Relaxed structures: amorphous Si70B30 oxynitride with 25% N

A learned potential made each cell by melting and quenching, and DFT then relaxed it at 0 K.

A cell of the glass, with its volume free (B11N15O46Si26), relaxed in r2SCAN+rVV10:
98
Lattice="10.9467 0 0 0 10.9467 0 0 0 10.9467" pbc="T T T"
B 7.724 10.403 0.036
O 1.261 7.194 0.215
N 4.567 0.599 0.335
Si 5.391 4.252 0.833
O 6.075 2.749 0.86
Si 0.903 8.571 0.917
Si 5.793 10.476 0.944
O 10.324 3.131 0.989
O 10.814 0.641 1.131
O 1.792 4.724 1.105
O 7.33 0.163 1.168
Si 4.668 1.984 1.315
N 3.871 3.501 1.341
B 2.445 3.579 1.437
O 2.223 9.171 1.673
O 1.757 2.423 1.814
O 6.409 5.103 1.808
Si 0.172 2.033 1.924
O 10.671 8.343 2.042
O 5.416 9.783 2.353
O 4.412 1.286 2.737
O 9.017 4.589 2.921
O 2.185 6.93 2.938
Si 7.459 5.152 3.075
Si 2.434 8.522 3.156
O 0.901 4.621 3.442
O 7.681 6.748 3.361
N 10.581 2.337 3.618
Si 10.364 4.036 3.647
B 4.888 9.71 3.62
Si 10.725 8.318 3.682
O 3.836 8.865 3.815
B 4.287 1.648 4.031
Si 1.512 6.011 4.129
O 1.18 9.07 4.074
O 6.88 4.304 4.335
N 10.864 6.731 4.367
N 9.292 8.885 4.404
O 3.043 1.62 4.557
Si 8.147 7.629 4.647
N 5.516 1.883 4.742
O 10.088 0.125 4.868
N 5.386 10.304 4.868
B 6.095 0.631 5.09
Si 10.727 1.551 5.207
B 9.962 6.058 5.192
Si 5.879 3.446 5.328
O 10.104 4.554 5.311
O 6.897 8.267 5.316
B 9.449 9.98 5.34
O 4.5 4.288 5.358
N 2.401 6.069 5.463
O 8.809 6.532 5.674
O 7.274 0.616 5.779
B 2.533 1.517 5.813
O 1.216 1.234 5.88
Si 5.779 9.107 6.087
Si 3.337 5.048 6.271
B 9.629 3.789 6.485
N 9.998 2.418 6.603
O 4.825 7.889 6.571
O 9.041 9.966 6.667
N 6.558 3.256 6.867
O 2.414 3.799 6.883
O 3.277 1.648 6.988
Si 7.737 10.815 7.16
O 8.908 4.547 7.326
B 3.122 2.876 7.593
O 6.78 6.041 7.555
N 6.456 9.764 7.557
Si 7.323 4.535 7.737
N 4.189 5.578 7.718
Si 5.317 6.803 7.701
N 8.056 1.149 8.264
Si 9.683 1.775 8.318
Si 6.666 2.267 8.331
O 5.394 1.393 8.832
O 3.677 3.231 8.802
O 7.077 3.668 9.141
O 5.468 7.673 9.06
Si 5.738 9.271 9.07
O 4.277 10.009 9.108
N 10.927 0.818 9.176
Si 3.867 4.822 9.199
O 9.605 3.062 9.312
O 2.526 0.918 9.493
B 1.293 1.505 9.509
Si 4.138 0.593 9.615
O 2.504 5.488 9.687
O 1.167 2.795 9.97
O 10.905 5.122 10.275
Si 10.687 3.536 10.395
O 5.022 4.981 10.366
N 6.535 9.68 10.521
O 8.962 10.395 10.455
Si 10.497 10.859 10.607
O 0.455 9.539 10.668
Si 1.396 5.666 10.815

A cell of the glass, with its volume free (B12N16O48Si27), relaxed in r2SCAN+rVV10:
103
Lattice="11.1487 0 0 0 11.1487 0 0 0 11.1487" pbc="T T T"
O 2.825 4 0.182
B 4.18 4.188 0.177
O 9.282 5.374 0.213
Si 10.066 8.737 0.577
Si 5.194 9.339 0.745
B 8.114 3.009 0.846
O 4.882 7.762 0.841
Si 0.832 0.987 0.87
O 2.54 6.618 0.957
O 0.183 7.816 1.036
O 6.772 9.59 1.021
N 4.819 5.024 1.201
N 6.704 3.345 1.299
O 1.825 10.964 1.34
O 10.471 0.864 1.408
Si 1.789 3.888 1.448
N 0.444 4.963 1.404
O 1.35 2.363 1.547
Si 4.075 6.548 1.528
N 9.379 3.014 1.56
Si 9.895 4.635 1.551
Si 1.043 6.577 1.629
O 4.364 10.265 1.785
B 5.984 4.476 1.928
O 9.249 9.222 1.891
B 10.006 1.862 2.267
Si 7.689 9.121 2.271
Si 2.895 10.462 2.409
O 7.374 7.565 2.55
O 2.615 4.23 2.799
N 9.117 5.32 2.912
O 2.351 9.047 2.896
O 3.938 6.918 3.128
N 6.299 5.211 3.21
Si 7.706 6.202 3.313
N 1.252 6.749 3.299
O 7.308 9.978 3.592
O 2.943 0.28 3.686
N 10.233 1.727 3.651
Si 2.604 7.697 3.693
Si 2.938 4.098 4.372
B 5.417 5.39 4.356
O 5.285 8.988 4.454
O 4.498 4.394 4.589
Si 9.275 4.934 4.612
B 6.444 9.726 4.619
B 10.713 1.098 4.662
Si 0.814 5.961 4.725
O 2.522 2.609 4.82
O 10.86 4.826 4.808
Si 3.271 1.184 4.94
O 4.871 1.46 5.05
N 8.236 6.276 4.974
O 2.13 5.172 5.264
N 5.581 6.478 5.43
N 2.92 7.924 5.375
O 8.781 3.69 5.525
O 0.358 7.24 5.596
Si 4.632 7.928 5.569
O 0.041 0.518 5.723
O 6.786 10.142 5.882
O 6.472 2.823 6.035
B 5.264 2.272 6.094
Si 7.12 6.433 6.26
O 2.822 0.552 6.378
Si 1.504 8.078 6.383
O 0.955 9.599 6.451
Si 7.698 3.583 6.724
B 0.448 10.822 6.785
O 4.891 8.647 7.029
O 4.419 2.482 7.177
O 7.287 5.095 7.197
N 7.411 7.881 7.233
Si 6.371 9.284 7.217
Si 3.287 1.426 7.693
O 9.764 7.294 7.694
O 1.436 7.233 7.8
B 8.709 8.131 7.758
O 8.192 2.688 7.952
N 0.168 0.098 8.136
O 1.962 2.159 8.279
O 8.892 9.429 8.372
N 6.585 10.405 8.513
Si 0.011 7.371 8.599
O 4.019 0.416 8.711
B 7.989 10.574 8.741
Si 0.617 1.536 8.956
O 0.1 8.877 9.076
N 8.894 0.35 9.237
O 10.48 2.521 9.188
Si 10.317 10.247 9.212
Si 8.898 2.068 9.278
Si 5.32 11.072 9.529
O 10.841 6.251 9.748
O 1.031 1.053 10.434
O 4.942 3.496 10.404
O 4.819 9.82 10.409
O 5.855 1.106 10.5
N 7.958 2.701 10.576
B 9.772 6.404 10.621
O 9.212 7.667 10.805
Si 6.257 2.652 10.883
O 10.318 10.077 10.869

A cell of the glass, with its volume free (B11N15O46Si26), relaxed in r2SCAN+rVV10:
98
Lattice="10.8151 0 0 0 10.8151 0 0 0 10.8151" pbc="T T T"
Si 2.162 1.636 0.032
O 5.601 0.873 0.202
B 10.36 2.967 0.323
B 7.571 6.589 0.282
Si 3.322 4.42 0.397
O 1.301 9.399 0.577
N 0.726 2.286 0.732
O 8.415 5.87 0.969
O 4.687 4.886 1.126
O 8.983 9.451 1.055
O 9.49 3.496 1.233
O 2.151 4.609 1.504
O 2.182 0.877 1.691
O 6.881 3.876 1.806
Si 8.364 4.465 1.839
B 1.212 1.986 2.028
Si 1.468 10.07 2.036
Si 5.414 4.181 2.404
Si 9.278 10.182 2.497
O 0.058 10.637 2.524
N 8.297 0.647 2.722
O 4.676 2.752 2.667
Si 1.601 4.393 2.992
O 1.284 2.771 3.101
O 0.266 5.242 3.188
N 2.41 9.559 3.324
O 8.571 4.837 3.38
O 4.658 7.852 3.542
O 9.209 8.909 3.544
N 4.166 0.21 3.785
O 7.118 7.309 3.762
B 2.728 0.104 3.909
N 5.243 5.089 3.894
Si 4.824 1.762 3.983
Si 4.016 9.267 3.977
Si 7.579 0.648 4.182
O 2.6 4.821 4.168
Si 9.887 5.045 4.265
Si 5.682 6.749 4.253
O 6.352 1.699 4.371
Si 7.916 8.573 4.449
O 1.909 0.881 4.636
O 7.01 9.917 4.61
Si 3.963 4.401 4.951
O 10.077 3.699 5.129
N 3.926 2.672 5.157
O 9.828 6.326 5.187
O 8.51 1.18 5.404
O 4.119 9.235 5.613
Si 2.527 1.901 5.781
O 5.712 6.886 5.883
O 8.443 8.098 5.914
B 9.539 7.297 6.088
O 1.521 3.067 6.242
O 3.988 5.115 6.416
O 2.058 8.513 6.379
Si 10.762 3.242 6.51
B 3.273 9.082 6.643
O 2.645 0.875 7.009
Si 8.604 1.415 6.966
Si 5.187 5.993 7.133
O 10.152 1.896 7.156
N 10.389 7.543 7.192
O 7.658 2.604 7.59
O 10.509 4.447 7.556
O 6.289 4.908 7.607
Si 1.182 7.906 7.591
O 8.305 10.814 7.642
O 6.356 8.99 7.967
N 3.626 9.484 8.02
B 10.047 8.428 8.278
Si 3.198 0.282 8.394
N 1.972 6.67 8.383
N 4.561 6.951 8.446
Si 7.083 3.821 8.494
Si 7.693 9.662 8.573
O 4.478 1.22 8.749
Si 4.965 8.66 8.741
N 0.49 9.005 8.74
O 8.822 8.533 8.804
B 3.288 6.387 8.908
Si 9.967 4.49 9.065
O 8.346 4.688 9.126
B 1.499 5.8 9.44
O 6.056 3.189 9.617
N 1.983 0.452 9.656
O 10.194 3.063 9.792
O 0.206 5.512 9.815
N 2.85 5.411 9.931
Si 0.685 10.094 9.997
Si 4.981 2.041 10.063
N 7.482 10.341 10.137
O 5.127 9.51 10.163
O 9.998 10.748 10.205
O 6.763 7.235 10.451
B 6.089 10.475 10.512
N 3.487 2.721 10.724
B 8.807 10.222 10.768

A cell of the glass, with its volume free (B12N16O48Si27), relaxed in r2SCAN+rVV10:
103
Lattice="10.9904 0 0 0 10.9904 0 0 0 10.9904" pbc="T T T"
O 1.379 5.038 0.053
B 1.226 0.771 0.191
O 1.835 2.013 0.253
B 4.765 6.075 0.294
O 4.499 2.327 0.429
Si 6.821 0.028 0.476
O 9.63 6.539 0.517
O 0.787 8.139 0.632
Si 1.992 9.203 0.8
Si 3.117 2.324 1.234
N 1.491 10.78 1.213
O 8.151 0.188 1.382
O 5.517 0.166 1.502
Si 1.432 4.642 1.64
O 4.359 6.053 1.598
N 7.355 7.253 1.575
O 0.048 3.782 1.926
N 2.944 3.859 1.945
Si 8.796 6.367 1.917
O 5.309 8.267 2.141
O 2.748 8.773 2.149
O 3.018 1.224 2.44
B 1.859 0.479 2.466
N 8.441 4.71 2.525
O 1.259 6.005 2.507
Si 4.261 4.787 2.62
B 6.477 7.737 2.613
B 8.324 10.839 2.69
O 5.885 4.381 2.817
B 5.596 10.786 2.762
O 9.805 7.103 2.978
Si 9.931 3.929 3.128
Si 4.02 8.716 3.07
B 7.125 4.792 3.316
O 6.948 10.64 3.369
N 9.405 10.656 3.441
O 1.044 0.582 3.549
Si 0.133 6.393 3.628
N 4.739 10.142 3.706
O 10.023 2.48 3.985
O 3.654 5.221 4.039
Si 10.497 0.645 4.077
N 6.694 7.923 4.073
O 10.551 4.982 4.204
O 3.682 7.796 4.324
Si 6.193 9.524 4.431
O 7.239 5.415 4.552
O 0.806 7.29 4.743
Si 3.725 6.388 5.138
Si 6.669 6.728 5.363
N 10.465 0.828 5.78
Si 10.589 2.591 5.786
O 5.171 6.336 5.841
N 1.076 3.219 5.879
B 1.306 7.19 6.01
O 6.285 9.726 5.969
B 2.359 2.993 6.077
N 3.65 2.861 6.236
N 2.518 6.478 6.331
O 6.337 2.867 6.472
N 9.274 3.332 6.544
O 8.819 9.546 6.578
Si 9.332 0.087 6.81
O 7.957 0.949 6.801
N 7.288 7.375 6.876
O 0.63 7.879 6.972
Si 7.333 9.09 7.044
Si 4.902 2.314 7.107
Si 7.806 2.534 7.055
O 5.008 0.665 7.244
B 2.946 6.473 7.739
O 8.82 5.574 8.126
B 1.297 8.248 8.105
Si 9.35 4.028 8.162
O 3.667 5.417 8.208
Si 7.465 6.405 8.307
O 9.794 0.066 8.353
O 4.174 9.214 8.403
O 6.661 9.806 8.353
Si 5.152 10.507 8.376
O 6.228 5.393 8.46
O 8.034 3.089 8.592
N 2.481 7.571 8.577
O 0.927 9.42 8.708
N 4.962 2.941 8.786
N 10.748 3.891 9.042
Si 4.884 4.656 8.962
B 3.262 8.626 9.245
Si 10.7 10.246 9.372
O 0.047 6.701 9.514
O 4.673 0.333 9.704
O 7.608 7.333 9.661
Si 0.342 5.137 9.831
Si 5.225 1.833 10.064
O 0.377 0.469 10.184
O 9.862 9.067 10.188
O 6.75 1.319 10.492
O 2.993 9.103 10.507
O 4.682 4.932 10.56
O 5.282 7.221 10.722
Si 10.527 7.673 10.73
Si 6.766 7.852 10.962
O 6.775 9.473 10.976

A cell of the glass, with its volume free (B11N15O46Si26), relaxed in r2SCAN+rVV10:
98
Lattice="10.6768 0 0 0 10.6768 0 0 0 10.6768" pbc="T T T"
N 7.34 3.096 0.011
O 5.54 7.869 0.094
B 8.775 3.708 0.192
N 8.911 5.281 0.279
O 3.418 6.07 0.311
O 3.305 8.713 0.739
N 2.848 1.709 0.798
B 10.183 5.715 0.785
O 10.652 7.041 0.838
Si 4.235 7.383 0.84
Si 1.209 1.076 1.145
O 4.798 3.246 1.139
Si 10.482 8.638 1.143
O 9.326 3.082 1.373
O 0.356 4.718 1.383
O 7.915 9.71 1.383
B 3.947 2.24 1.471
N 1.046 10.002 1.462
B 10.565 3.442 1.689
Si 2.407 9.143 2.003
N 0.66 2.288 2.345
O 4.75 7.153 2.373
O 1.948 7.745 2.636
O 9.895 8.514 2.669
O 5.91 10.204 2.651
O 4.209 1.606 2.772
Si 7.533 10.223 2.835
O 8.157 1.009 3.119
O 3.307 9.869 3.142
B 1.818 6.521 3.259
Si 4.628 0.039 3.37
B 4.316 6.417 3.409
N 2.986 5.75 3.513
O 0.554 6.298 3.731
Si 0.726 2.335 4.043
Si 10.355 7.643 3.962
O 7.781 9.395 4.186
O 8.219 3.336 4.323
Si 3.789 2.028 4.404
Si 8.525 1.731 4.526
O 2.218 1.767 4.527
O 4.401 3.474 4.503
N 5.01 6.026 4.613
O 0.706 3.862 4.654
O 8.998 7.191 4.738
Si 3.703 4.91 4.831
N 4.759 0.723 4.929
N 10.174 1.52 5.004
O 0.535 8.623 4.953
Si 8.147 8.405 5.413
B 8.212 4.067 5.456
O 7.449 1.202 5.634
Si 6.122 6.191 5.886
N 7.348 5.066 6.001
O 2.802 4.523 6.096
N 6.7 7.804 6.081
Si 5.978 0.772 6.156
Si 1.206 4.16 6.184
Si 0.155 9.12 6.455
O 9.175 9.124 6.483
O 8.989 3.781 6.616
Si 0.087 1.391 6.656
O 0.798 10.587 6.711
O 6.074 10.005 6.84
O 1.062 2.707 6.942
O 0.676 5.528 6.881
B 5.944 8.656 6.97
O 5.106 5.897 7.143
O 5.459 1.878 7.209
B 8.046 4.649 7.233
O 0.797 8.071 7.525
O 9.776 1.347 7.915
Si 1.364 6.614 7.923
B 4.424 6.823 7.874
N 5.171 8.116 8.103
N 3.075 6.471 8.319
O 7.772 4.88 8.497
Si 4.984 2.041 8.743
O 3.406 1.626 8.845
O 5.075 3.59 9.219
O 7.573 7.218 9.332
O 1.009 6.032 9.421
Si 6.287 8.209 9.415
Si 9.868 1.79 9.486
O 7.103 9.586 9.526
O 9.574 3.34 9.682
Si 2.556 5.526 9.715
O 6.028 1.276 9.751
O 2.419 3.902 9.766
Si 2.335 2.279 9.905
Si 7.688 5.725 9.898
N 8.514 0.969 10.179
N 0.779 1.518 10.176
B 7.291 1.774 10.204
O 9.726 9.217 10.494
Si 8.309 10.02 10.507
O 6.226 5.402 10.642
Si 5.831 3.835 10.655

A cell of the glass, with its volume free (B11N17O47Si28), relaxed in r2SCAN+rVV10:
103
Lattice="11.1515 0 0 0 11.1515 0 0 0 11.1515" pbc="T T T"
Si 1.059 9.306 0.054
O 4.109 6.613 0.338
O 8.847 3.118 0.374
Si 5.644 6.169 0.429
B 5.608 3.637 0.461
O 3.771 0.266 0.721
O 6.334 2.549 0.813
N 6.81 7.272 1.096
O 5.77 4.77 1.236
O 9.288 9.901 1.259
Si 7.82 2.385 1.403
N 0.195 3.043 1.424
Si 7.731 10.36 1.418
O 10.016 7.361 1.475
O 7.88 0.792 1.638
O 0.633 9.251 1.631
Si 10.262 8.888 1.997
Si 3.336 0.97 2.11
O 2.585 2.438 2.081
B 1.431 3.117 2.203
O 9.872 4.896 2.223
B 10.975 4.14 2.267
Si 7.058 7.656 2.735
O 8.148 3.063 2.839
Si 9.819 6.408 2.778
N 7.127 9.394 2.763
O 2.248 11.119 2.794
O 4.75 1.244 2.868
N 0.99 4.241 3.128
O 8.328 6.76 3.323
O 10.081 8.726 3.629
O 10.827 0.148 3.822
N 0.109 6.483 3.832
O 5.862 7.177 3.793
B 0.966 5.319 4.043
Si 1.222 10.83 4.016
O 8.346 0.079 4.131
Si 7.23 10.105 4.343
Si 5.413 1.332 4.35
Si 8.097 2.943 4.435
O 1.2 9.255 4.52
Si 0.092 8.057 4.6
O 6.598 2.37 4.71
O 5.916 10.993 4.725
Si 9.662 0.539 4.889
O 9.399 2.14 5.03
O 1.578 0.838 5.12
O 3.438 10.402 5.123
O 8.245 4.368 5.204
O 4.352 5.593 5.238
Si 5.075 7.123 5.196
O 3.807 8.122 5.229
O 4.144 1.802 5.265
N 1.8 5.172 5.343
B 3.107 5.367 5.327
N 7.654 9.033 5.543
Si 3.056 0.703 5.724
B 3.778 9.342 5.894
B 9.091 5.063 5.993
O 11.043 7.674 6.163
B 6.926 8.232 6.234
N 10.487 4.883 6.431
O 9.703 10.999 6.359
O 8.712 6.318 6.51
Si 0.916 4.374 6.694
N 5.881 7.455 6.684
O 1.498 2.856 6.782
Si 10.256 6.552 7.064
N 4.104 9.538 7.271
N 3.025 0.688 7.402
Si 9.647 10.485 7.894
Si 2.421 2.176 7.956
O 9.805 8.874 8.037
B 3.697 10.706 8.023
O 1.363 4.99 8.126
Si 4.95 8.211 8.09
O 3.644 3.244 8.226
O 10.961 0.038 8.521
N 10.516 6.568 8.762
O 8.292 10.659 8.824
N 3.922 7.216 8.851
O 6.157 9.037 8.856
O 1.59 1.967 9.297
B 4.247 3.477 9.364
Si 9.875 8.004 9.433
O 3.927 10.785 9.376
Si 0.593 5.557 9.46
Si 0.525 0.807 9.747
Si 7.426 9.544 9.7
N 8.329 8.103 10.142
O 6.61 6.282 10.211
O 10.974 4.345 10.26
O 1.709 6.343 10.337
Si 3.146 7.248 10.296
O 10.487 1.651 10.401
O 11.009 8.65 10.377
N 4.776 3.656 10.49
Si 3.083 10.503 10.714
N 1.39 10.917 10.721
B 7.397 7.225 10.879
N 2.673 8.819 10.932
Si 10.425 3.072 11.142
O 6.969 10.163 11.139
